Relaxed structures: Fm-3m Pt(111) on P63/mmc LiNbO2(0001)

2 cells of Pt(111) on 2 of LiNbO2(0001), with [10-1] along [2-1-10]; the film is strained by +4.1% and +4.1% in the plane and −4.7% along its normal. The learned potential PET-MAD placed the film on the substrate, for up to three pairs of terminations. DFT then relaxed up to 6 Å on each side of the interface, with the rest of the substrate held and the rest of the film rigid, and the same atoms of each slab alone.

The interface (8 Li, 8 Nb, 16 O and 12 Pt atoms), relaxed in r2SCAN+rVV10:
44
Lattice="-1.4481 2.5081 0 -4.3442 -2.5081 0 0 0 48" pbc="T T F"
Li -5.748 0.023 7.446
O -1.418 0.852 8.28
O -4.363 0.823 8.353
Nb -2.906 1.666 9.604
Nb -4.331 -0.831 9.666
O -1.46 0.829 10.943
O -4.328 0.844 10.978
Li -2.884 0.005 12.21
Li -1.448 2.502 12.217
O -4.344 -0.836 13.481
O -1.448 -0.836 13.481
Nb -2.896 -1.672 14.805
Nb -1.448 0.836 14.805
O -4.344 -0.836 16.128
O -1.448 -0.836 16.128
Li -2.896 0 17.396
Li 0 0 17.396
O -2.896 -1.672 18.664
O -1.448 0.836 18.664
Nb -4.344 -0.836 19.988
Nb -1.448 -0.836 19.988
O -2.896 -1.672 21.311
O -1.448 0.836 21.311
Li -2.888 0.006 22.59
Li -1.455 2.503 22.594
O -4.355 -0.842 23.843
O -1.44 -0.831 23.863
Nb -2.903 -1.676 25.149
Nb -1.441 0.84 25.199
O -4.311 -0.817 26.406
O -1.488 -0.859 26.459
Li -2.922 -0.015 27.611
Pt -4.497 -0.928 29.788
Pt -3.028 1.593 29.815
Pt -3.047 -0.09 31.987
Pt -1.58 2.428 31.994
Pt -1.595 0.748 34.112
Pt -4.487 0.75 34.125
Pt -4.498 -0.928 36.247
Pt -3.05 1.581 36.247
Pt -3.048 -0.091 38.388
Pt -1.6 2.417 38.388
Pt -4.492 0.746 40.564
Pt -1.596 0.746 40.564

The slab of P63/mmc LiNbO2(0001) alone (8 Li, 8 Nb and 16 O atoms), relaxed in r2SCAN+rVV10:
32
Lattice="-1.4481 2.5081 0 -4.3442 -2.5081 0 0 0 33.6" pbc="T T F"
Li -5.748 0.023 6.847
O -1.418 0.852 7.681
O -4.363 0.823 7.754
Nb -2.906 1.666 9.005
Nb -4.331 -0.831 9.067
O -1.46 0.829 10.344
O -4.328 0.844 10.379
Li -2.884 0.005 11.611
Li -1.448 2.502 11.618
O -4.344 -0.836 12.882
O -1.448 -0.836 12.882
Nb -2.896 -1.672 14.205
Nb -1.448 0.836 14.205
O -4.344 -0.836 15.529
O -1.448 -0.836 15.529
Li -2.896 0 16.797
Li 0 0 16.797
O -2.896 -1.672 18.065
O -1.448 0.836 18.065
Nb -4.344 -0.836 19.389
Nb -1.448 -0.836 19.389
O -2.896 -1.672 20.712
O -1.448 0.836 20.712
Li -2.89 0.005 21.976
Li -0.009 -0.004 21.979
O -4.358 -0.842 23.24
O -1.439 -0.829 23.263
Nb -2.907 -1.676 24.549
Nb -1.441 0.842 24.601
O -1.487 -0.857 25.931
O -4.32 -0.82 25.856
Li -2.928 -0.016 26.795

The strained slab of Fm-3m Pt(111) alone (12 Pt atoms), relaxed in r2SCAN+rVV10:
12
Lattice="-1.4481 2.5081 0 -4.3442 -2.5081 0 0 0 24" pbc="T T F"
Pt -4.479 -0.92 6.647
Pt -3.031 1.588 6.647
Pt -3.029 -0.083 8.821
Pt -1.581 2.425 8.821
Pt -4.481 0.75 10.943
Pt -1.585 0.75 10.943
Pt -4.486 -0.924 13.075
Pt -3.038 1.584 13.075
Pt -3.035 -0.087 15.216
Pt -1.587 2.421 15.216
Pt -4.479 0.75 17.391
Pt -1.583 0.75 17.391
